Relaxed structures: P21/c Ca3WO6(001) on Cm InGa3N4(010) [wurtzite (11-20)]

2 cells of Ca3WO6(001) on 1 of InGa3N4(010), with [010] along [001]; the film is strained by −2.3% and −3.4% in the plane and +2.5% along its normal. The learned potential PET-MAD placed the film on the substrate, for up to three pairs of terminations. DFT then relaxed up to 6 Å on each side of the interface, with the rest of the substrate held and the rest of the film rigid, and the same atoms of each slab alone.

The interface (30 Ca, 42 Ga, 14 In, 56 N, 60 O and 10 W atoms), relaxed in r2SCAN+rVV10:
212
Lattice="5.6767 0 0 0.0513 10.6655 0 0 0 56" pbc="T T F"
N 0.993 0.773 6.781
In 2.765 5.261 6.933
N 0.87 6.091 6.938
N 2.895 3.227 6.993
N 2.797 8.745 7.122
Ga 1.182 2.551 7.235
Ga 2.637 10.587 7.204
Ga 1.158 7.874 7.285
In 5.63 0.019 8.455
Ga 5.699 5.362 8.522
N 3.924 6.105 8.484
N 3.65 0.702 8.598
Ga 3.817 2.658 8.572
N 0.016 3.348 8.584
Ga 3.828 8.039 8.593
N 5.69 8.57 8.65
Ga 2.792 0.013 10.238
N 1.018 0.766 10.165
N 2.871 3.216 10.228
In 2.882 5.346 10.182
N 0.857 5.998 10.205
N 2.851 8.668 10.245
Ga 0.97 2.702 10.251
Ga 0.977 7.957 10.261
In 0.002 0 11.844
N 3.672 0.67 11.844
Ga 3.78 2.625 11.844
N 5.662 3.346 11.844
Ga 5.674 5.354 11.844
N 3.914 6.117 11.844
Ga 3.816 8.043 11.844
N 0.043 8.541 11.844
Ga 2.81 0.021 13.476
N 1.05 0.784 13.476
Ga 0.952 2.711 13.476
N 2.856 3.208 13.476
In 2.866 5.333 13.476
N 0.859 6.002 13.476
Ga 0.968 7.957 13.476
N 2.85 8.679 13.476
In 0.002 0 15.107
N 3.672 0.67 15.107
Ga 3.78 2.625 15.107
N 5.662 3.346 15.107
Ga 5.674 5.354 15.107
N 3.914 6.117 15.107
Ga 3.816 8.043 15.107
N 0.043 8.541 15.107
Ga 2.81 0.021 16.739
N 1.05 0.784 16.739
Ga 0.952 2.711 16.739
N 2.856 3.208 16.739
In 2.866 5.333 16.739
N 0.859 6.002 16.739
Ga 0.968 7.957 16.739
N 2.85 8.679 16.739
In 0.002 0 18.371
N 3.672 0.67 18.371
Ga 3.78 2.625 18.371
N 5.662 3.346 18.371
Ga 5.674 5.354 18.371
N 3.914 6.117 18.371
Ga 3.816 8.043 18.371
N 0.043 8.541 18.371
Ga 2.81 0.021 20.002
N 1.05 0.784 20.002
Ga 0.952 2.711 20.002
N 2.856 3.208 20.002
In 2.866 5.333 20.002
N 0.859 6.002 20.002
Ga 0.968 7.957 20.002
N 2.85 8.679 20.002
In 0.002 0 21.634
N 3.672 0.67 21.634
Ga 3.78 2.625 21.634
N 5.662 3.346 21.634
Ga 5.674 5.354 21.634
N 3.914 6.117 21.634
Ga 3.816 8.043 21.634
N 0.043 8.541 21.634
Ga 2.81 0.021 23.266
N 1.05 0.784 23.266
Ga 0.952 2.711 23.266
N 2.856 3.208 23.266
In 2.866 5.333 23.266
N 0.859 6.002 23.266
Ga 0.968 7.957 23.266
N 2.85 8.679 23.266
In 0.016 0.015 24.927
N 3.674 0.675 24.888
Ga 3.773 2.632 24.886
N 5.649 3.338 24.854
Ga 5.66 5.343 24.875
N 3.899 6.112 24.931
Ga 3.823 8.046 24.885
N 5.716 8.556 24.854
Ga 2.837 0.034 26.538
Ga 0.936 2.715 26.493
N 2.807 3.249 26.483
N 0.846 6.019 26.524
Ga 0.957 7.979 26.491
N 2.834 8.687 26.508
N 1.066 0.784 26.614
In 2.847 5.364 26.603
Ga 3.778 2.655 28.05
N 5.601 3.37 27.975
Ga 5.519 5.262 27.974
N 5.7 8.532 28.022
N 3.699 0.749 28.107
Ga 3.839 8.032 28.073
In 5.681 10.61 28.175
N 3.88 6.121 28.292
O 3.371 3.222 29.855
O 3.44 8.648 29.864
Ca 2.903 0.182 30.163
Ca 2.958 5.435 30.235
Ca 0.084 3.008 30.263
O 0.652 5.266 30.254
Ca 0.085 8.205 30.281
O 0.695 10.489 30.294
O 4.398 1.05 31.665
O 4.42 6.429 31.716
O 1.292 1.886 31.837
O 1.331 7.234 31.913
Ca 3.233 2.849 32.128
Ca 3.252 8.255 32.105
W 0.362 0.299 32.202
W 0.393 5.634 32.161
O 5.114 3.998 32.461
O 5.144 9.34 32.55
O 2.016 4.693 32.605
O 2.031 10.057 32.67
O 0.086 0.862 33.999
O 0.137 6.111 34.002
Ca 0.748 3.053 34.114
Ca 0.771 8.324 34.13
Ca 3.557 0.129 34.215
Ca 3.574 5.473 34.181
O 2.931 2.307 34.397
O 2.971 7.644 34.398
O 4.835 3.796 35.636
O 4.86 9.129 35.636
O 2.254 4.483 35.786
O 2.28 9.816 35.786
Ca 0.379 0.253 36.21
W 3.229 2.917 36.211
Ca 0.405 5.585 36.21
W 3.255 8.249 36.211
O 4.202 1.35 36.636
O 4.227 6.683 36.636
O 1.624 2.039 36.787
O 1.65 7.371 36.787
O 3.523 3.511 38.029
O 3.549 8.844 38.029
Ca 2.865 0.351 38.206
Ca 2.891 5.684 38.206
Ca 0.043 2.791 38.295
Ca 0.068 8.124 38.295
O 0.699 4.955 38.477
O 0.724 10.288 38.477
O 4.467 1.113 39.698
O 4.492 6.446 39.698
O 1.383 1.78 39.862
O 1.408 7.113 39.862
W 0.378 0.229 40.292
Ca 3.229 2.894 40.291
W 0.403 5.562 40.292
Ca 3.255 8.227 40.291
O 5.076 4.009 40.722
O 5.102 9.342 40.722
O 1.992 4.678 40.884
O 2.018 10.011 40.884
O 0.083 0.834 42.108
O 0.109 6.167 42.108
Ca 0.74 3 42.287
Ca 0.765 8.333 42.287
Ca 3.569 0.1 42.38
Ca 3.595 5.433 42.38
O 2.935 2.275 42.554
O 2.96 7.608 42.554
O 4.834 3.749 43.798
O 4.86 9.082 43.798
O 2.254 4.435 43.947
O 2.28 9.768 43.947
Ca 0.392 0.223 44.304
Ca 0.417 5.556 44.304
W 3.215 2.889 44.394
W 3.241 8.222 44.394
O 4.253 1.34 44.862
O 1.634 1.978 44.924
O 4.279 6.673 44.862
O 1.659 7.311 44.924
O 3.455 3.482 46.209
O 3.481 8.815 46.209
Ca 2.944 0.397 46.427
Ca 2.97 5.73 46.427
Ca 5.636 2.683 46.472
O 0.773 4.808 46.506
Ca 5.662 8.016 46.472
O 0.799 10.141 46.506
O 1.446 1.641 47.844
O 1.472 6.974 47.844
O 4.546 1.187 48.049
O 4.572 6.52 48.049
W 0.377 0.039 48.204
W 0.402 5.372 48.204
O 5.008 3.966 48.621
O 5.033 9.299 48.621
Ca 3.042 2.945 48.658
Ca 3.067 8.277 48.658
O 1.768 4.799 49.245
O 1.794 10.132 49.245

The strained slab of P21/c Ca3WO6(001) alone (30 Ca, 60 O and 10 W atoms), relaxed in r2SCAN+rVV10:
100
Lattice="5.6767 0 0 0.0513 10.6655 0 0 0 33.6" pbc="T T F"
O 3.567 3.722 7.137
O 3.478 8.313 7.178
Ca 5.632 3.185 7.437
Ca 2.967 5.777 7.37
O 0.743 10.21 7.486
Ca 2.988 10.452 7.504
O 0.694 5.359 7.566
Ca 5.659 8.108 7.56
O 4.46 1.13 8.587
O 1.323 1.843 8.759
O 4.374 6.329 9.061
W 0.368 0.303 9.226
Ca 3.208 2.919 9.205
O 1.269 7.277 9.21
W 0.416 5.607 9.462
Ca 3.243 8.161 9.479
O 5.174 3.943 9.72
O 5.083 9.388 9.684
O 2.095 10.109 9.784
O 2.001 4.689 9.948
O 0.103 0.835 11.075
O 0.12 6.156 11.276
Ca 0.74 8.379 11.325
Ca 3.563 0.147 11.418
Ca 0.75 3.01 11.373
Ca 3.594 5.447 11.436
O 2.939 2.311 11.609
O 2.931 7.621 11.651
O 4.828 3.797 12.86
O 4.854 9.13 12.86
O 2.248 4.483 13.009
O 2.273 9.816 13.009
Ca 0.372 0.253 13.433
W 3.222 2.917 13.435
Ca 0.398 5.586 13.433
W 3.248 8.25 13.435
O 4.195 1.351 13.86
O 4.221 6.684 13.86
O 1.618 2.039 14.011
O 1.643 7.372 14.011
O 3.516 3.512 15.253
O 3.542 8.845 15.253
Ca 2.858 0.352 15.429
Ca 2.884 5.685 15.429
Ca 0.036 2.792 15.518
Ca 0.062 8.124 15.518
O 0.692 4.956 15.7
O 0.718 10.289 15.7
O 4.46 1.114 16.921
O 4.486 6.446 16.921
O 1.376 1.781 17.086
O 1.402 7.113 17.086
W 0.371 0.23 17.516
Ca 3.222 2.895 17.514
W 0.396 5.563 17.516
Ca 3.248 8.228 17.514
O 5.07 4.01 17.946
O 5.095 9.342 17.946
O 1.985 4.678 18.108
O 2.011 10.011 18.108
O 0.077 0.835 19.331
O 0.102 6.167 19.331
Ca 0.733 3 19.511
Ca 0.759 8.333 19.511
Ca 3.563 0.101 19.604
Ca 3.588 5.434 19.604
O 2.928 2.276 19.777
O 2.954 7.609 19.777
O 4.828 3.75 21.021
O 4.853 9.082 21.021
O 2.247 4.436 21.171
O 2.273 9.769 21.171
Ca 0.385 0.223 21.527
Ca 0.411 5.556 21.527
W 3.208 2.89 21.617
W 3.234 8.223 21.617
O 4.246 1.34 22.086
O 1.627 1.979 22.148
O 4.272 6.673 22.086
O 1.653 7.311 22.148
O 3.448 3.483 23.433
O 3.474 8.816 23.433
Ca 2.938 0.398 23.651
Ca 5.63 2.684 23.696
O 0.766 4.809 23.73
Ca 2.963 5.731 23.651
Ca 5.655 8.017 23.696
O 0.792 10.142 23.73
O 1.44 1.642 25.068
O 1.465 6.975 25.068
O 4.54 1.188 25.273
O 4.565 6.521 25.273
W 0.37 0.04 25.428
W 0.396 5.373 25.428
O 5.001 3.966 25.845
O 5.026 9.299 25.845
Ca 3.035 2.945 25.882
Ca 3.061 8.278 25.882
O 1.762 4.799 26.469
O 1.787 10.132 26.469

The interface (30 Ca, 42 Ga, 14 In, 56 N, 60 O and 10 W atoms), relaxed in r2SCAN+rVV10:
212
Lattice="5.6767 0 0 0.0513 10.6655 0 0 0 56" pbc="T T F"
N 0.993 0.773 7.06
In 2.765 5.261 7.212
N 0.87 6.091 7.218
N 2.895 3.227 7.272
N 2.797 8.745 7.401
Ga 1.182 2.551 7.514
Ga 2.637 10.587 7.483
Ga 1.158 7.874 7.565
In 5.63 0.019 8.734
Ga 5.699 5.362 8.801
N 3.924 6.105 8.763
N 3.65 0.702 8.877
Ga 3.817 2.658 8.851
N 0.016 3.348 8.863
Ga 3.828 8.039 8.872
N 5.69 8.57 8.93
N 1.018 0.766 10.444
Ga 2.792 0.013 10.517
Ga 0.97 2.702 10.53
N 2.871 3.216 10.507
In 2.882 5.346 10.461
N 0.857 5.998 10.484
Ga 0.977 7.957 10.54
N 2.851 8.668 10.524
In 0.002 0 12.123
N 3.672 0.67 12.123
Ga 3.78 2.625 12.123
N 5.662 3.346 12.123
Ga 5.674 5.354 12.123
N 3.914 6.117 12.123
Ga 3.816 8.043 12.123
N 0.043 8.541 12.123
Ga 2.81 0.021 13.755
N 1.05 0.784 13.755
Ga 0.952 2.711 13.755
N 2.856 3.208 13.755
In 2.866 5.333 13.755
N 0.859 6.002 13.755
Ga 0.968 7.957 13.755
N 2.85 8.679 13.755
In 0.002 0 15.386
N 3.672 0.67 15.386
Ga 3.78 2.625 15.386
N 5.662 3.346 15.386
Ga 5.674 5.354 15.386
N 3.914 6.117 15.386
Ga 3.816 8.043 15.386
N 0.043 8.541 15.386
Ga 2.81 0.021 17.018
N 1.05 0.784 17.018
Ga 0.952 2.711 17.018
N 2.856 3.208 17.018
In 2.866 5.333 17.018
N 0.859 6.002 17.018
Ga 0.968 7.957 17.018
N 2.85 8.679 17.018
In 0.002 0 18.65
N 3.672 0.67 18.65
Ga 3.78 2.625 18.65
N 5.662 3.346 18.65
Ga 5.674 5.354 18.65
N 3.914 6.117 18.65
Ga 3.816 8.043 18.65
N 0.043 8.541 18.65
Ga 2.81 0.021 20.282
N 1.05 0.784 20.282
Ga 0.952 2.711 20.282
N 2.856 3.208 20.282
In 2.866 5.333 20.282
N 0.859 6.002 20.282
Ga 0.968 7.957 20.282
N 2.85 8.679 20.282
In 0.002 0 21.913
N 3.672 0.67 21.913
Ga 3.78 2.625 21.913
N 5.662 3.346 21.913
Ga 5.674 5.354 21.913
N 3.914 6.117 21.913
Ga 3.816 8.043 21.913
N 0.043 8.541 21.913
Ga 2.81 0.021 23.545
N 1.05 0.784 23.545
Ga 0.952 2.711 23.545
N 2.856 3.208 23.545
In 2.866 5.333 23.545
N 0.859 6.002 23.545
Ga 0.968 7.957 23.545
N 2.85 8.679 23.545
N 5.645 3.343 25.11
N 5.707 8.562 25.099
In 0 0.014 25.207
N 3.655 0.68 25.211
Ga 3.774 2.642 25.17
Ga 5.663 5.343 25.153
N 3.891 6.106 25.238
Ga 3.825 8.043 25.156
Ga 0.932 2.716 26.735
Ga 0.962 7.978 26.713
N 2.803 3.248 26.78
N 0.862 6.025 26.759
N 2.83 8.693 26.788
Ga 2.792 0.039 26.852
N 1.031 0.791 26.885
In 2.863 5.369 26.939
N 5.57 3.357 28.169
N 5.675 8.591 28.169
Ga 3.811 2.699 28.336
Ga 5.674 5.274 28.304
Ga 3.894 8.076 28.304
N 3.607 0.755 28.525
In 5.722 10.663 28.53
N 3.902 6.142 28.67
O 1.327 5.195 29.702
O 3.633 3.754 30.016
O 3.795 9.084 30.052
O 1.371 10.163 30.109
Ca 0.439 3.136 30.442
Ca 0.375 8.118 30.413
W 3.091 0.188 30.473
W 3.101 5.548 30.515
O 4.691 1.131 30.943
O 2.064 1.705 30.906
O 2.145 7.04 31.118
O 4.65 6.342 31.201
O 2.738 4.773 32.232
O 2.991 10.315 32.304
Ca 0.636 0.331 32.43
Ca 3.505 2.677 32.392
Ca 3.528 8.125 32.503
Ca 0.667 5.701 32.628
O 5.643 3.532 32.699
O 0.067 8.803 32.696
O 1.876 2.005 33.913
O 4.974 1.325 34.044
O 1.925 7.319 33.989
O 4.982 6.673 34.128
Ca 3.115 0.239 34.547
W 0.287 2.875 34.502
Ca 3.153 5.513 34.501
W 0.328 8.228 34.528
O 1.278 4.441 34.935
O 1.322 9.778 34.962
O 4.372 3.758 35.104
O 4.398 9.091 35.104
O 0.578 2.269 36.328
O 0.604 7.602 36.328
Ca 5.598 0.104 36.507
Ca 5.624 5.436 36.507
Ca 2.769 3.003 36.6
Ca 2.794 8.336 36.6
O 3.404 0.828 36.773
O 3.429 6.161 36.773
O 1.53 4.687 38.017
O 1.555 10.02 38.017
O 4.11 4.001 38.167
O 4.135 9.333 38.167
W 3.109 0.234 38.593
Ca 0.283 2.898 38.591
W 3.135 5.567 38.593
Ca 0.308 8.231 38.591
O 2.137 1.8 39.017
O 2.162 7.133 39.017
O 4.714 1.112 39.169
O 4.74 6.445 39.169
O 2.841 4.972 40.411
O 2.867 10.305 40.411
Ca 3.473 2.799 40.587
Ca 3.499 8.132 40.587
Ca 0.619 0.359 40.676
Ca 0.645 5.692 40.676
O 5.665 3.528 40.858
O 5.691 8.861 40.858
O 1.872 2.037 42.079
O 1.897 7.37 42.079
O 4.956 1.371 42.244
O 4.981 6.703 42.244
Ca 3.109 0.256 42.672
W 0.284 2.921 42.674
Ca 3.135 5.589 42.672
W 0.31 8.254 42.674
O 1.288 4.474 43.104
O 1.313 9.807 43.104
O 4.372 3.806 43.266
O 4.398 9.138 43.266
O 0.584 2.304 44.475
O 0.61 7.637 44.475
Ca 5.593 0.14 44.685
Ca 5.619 5.472 44.685
Ca 2.778 3.036 44.764
Ca 2.804 8.368 44.764
O 3.382 0.828 44.898
O 3.407 6.16 44.898
O 1.476 4.779 46.279
O 1.502 10.112 46.279
O 4.085 4.021 46.366
O 4.11 9.353 46.366
W 3.111 0.312 46.743
Ca 0.302 2.878 46.738
W 3.136 5.645 46.743
Ca 0.328 8.21 46.738
O 2.251 1.947 47.065
O 2.277 7.28 47.065
O 4.773 1.088 47.246
O 4.798 6.421 47.246
Ca 0.565 0.089 48.645
Ca 3.57 3.008 48.596
O 2.853 5.158 48.587
Ca 0.591 5.422 48.645
Ca 3.596 8.341 48.596
O 2.879 10.491 48.587
O 0.022 3.37 48.943
O 0.048 8.703 48.943

The strained slab of P21/c Ca3WO6(001) alone (30 Ca, 60 O and 10 W atoms), relaxed in r2SCAN+rVV10:
100
Lattice="5.6767 0 0 0.0513 10.6655 0 0 0 33.6" pbc="T T F"
O 1.738 4.83 7.161
O 1.764 10.161 7.16
Ca 0.459 2.97 7.716
O 4.188 4 7.731
Ca 0.484 8.303 7.716
O 4.213 9.332 7.73
W 3.097 0.065 8.181
W 3.122 5.397 8.181
O 4.616 1.209 8.346
O 4.642 6.541 8.346
O 2.05 1.677 8.535
O 2.075 7.01 8.534
Ca 0.534 0.427 9.95
Ca 3.546 2.698 9.917
O 2.755 4.829 9.876
Ca 0.56 5.76 9.95
Ca 3.572 8.031 9.916
O 2.781 10.161 9.876
O 0.045 3.52 10.186
O 0.071 8.852 10.186
O 1.862 1.994 11.446
O 1.887 7.327 11.446
O 4.911 1.365 11.523
O 4.937 6.698 11.524
W 0.289 2.909 11.997
W 0.314 8.241 11.997
Ca 3.085 0.235 12.079
Ca 3.11 5.568 12.079
O 1.274 4.44 12.478
O 1.299 9.773 12.478
O 4.354 3.763 12.601
O 4.38 9.096 12.601
O 0.561 2.274 13.824
O 0.586 7.607 13.824
Ca 5.581 0.108 14.003
Ca 5.607 5.441 14.003
Ca 2.751 3.008 14.097
Ca 2.777 8.34 14.097
O 3.386 0.833 14.27
O 3.412 6.165 14.27
O 1.512 4.692 15.514
O 1.538 10.025 15.514
O 4.092 4.005 15.664
O 4.118 9.338 15.664
W 3.092 0.239 16.089
Ca 0.265 2.903 16.088
W 3.117 5.572 16.089
Ca 0.291 8.235 16.088
O 2.119 1.805 16.514
O 2.145 7.138 16.514
O 4.697 1.117 16.665
O 4.722 6.449 16.665
O 2.823 4.977 17.907
O 2.849 10.31 17.907
Ca 3.456 2.804 18.084
Ca 3.481 8.137 18.084
Ca 0.602 0.364 18.173
Ca 0.627 5.697 18.173
O 5.648 3.533 18.355
O 5.673 8.866 18.355
O 1.854 2.042 19.576
O 1.88 7.375 19.576
O 4.938 1.375 19.74
O 4.964 6.708 19.74
Ca 3.092 0.261 20.169
W 0.267 2.926 20.171
Ca 3.118 5.594 20.169
W 0.292 8.259 20.171
O 1.27 4.479 20.6
O 1.296 9.812 20.6
O 4.355 3.81 20.762
O 4.38 9.143 20.762
O 0.567 2.309 21.971
O 0.592 7.642 21.971
Ca 5.575 0.144 22.182
Ca 5.601 5.477 22.182
Ca 2.76 3.04 22.261
Ca 2.786 8.373 22.261
O 3.364 0.832 22.395
O 3.39 6.165 22.395
O 1.459 4.784 23.776
O 1.485 10.117 23.776
O 4.067 4.025 23.863
O 4.093 9.358 23.863
W 3.093 0.317 24.24
Ca 0.285 2.882 24.235
W 3.119 5.649 24.24
Ca 0.31 8.215 24.235
O 2.234 1.952 24.561
O 2.26 7.285 24.561
O 4.755 1.093 24.742
O 4.781 6.426 24.742
Ca 0.547 0.094 26.142
Ca 3.553 3.013 26.092
O 2.836 5.163 26.084
Ca 0.573 5.427 26.142
Ca 3.578 8.345 26.092
O 2.861 10.495 26.084
O 5.681 3.375 26.439
O 5.707 8.708 26.439
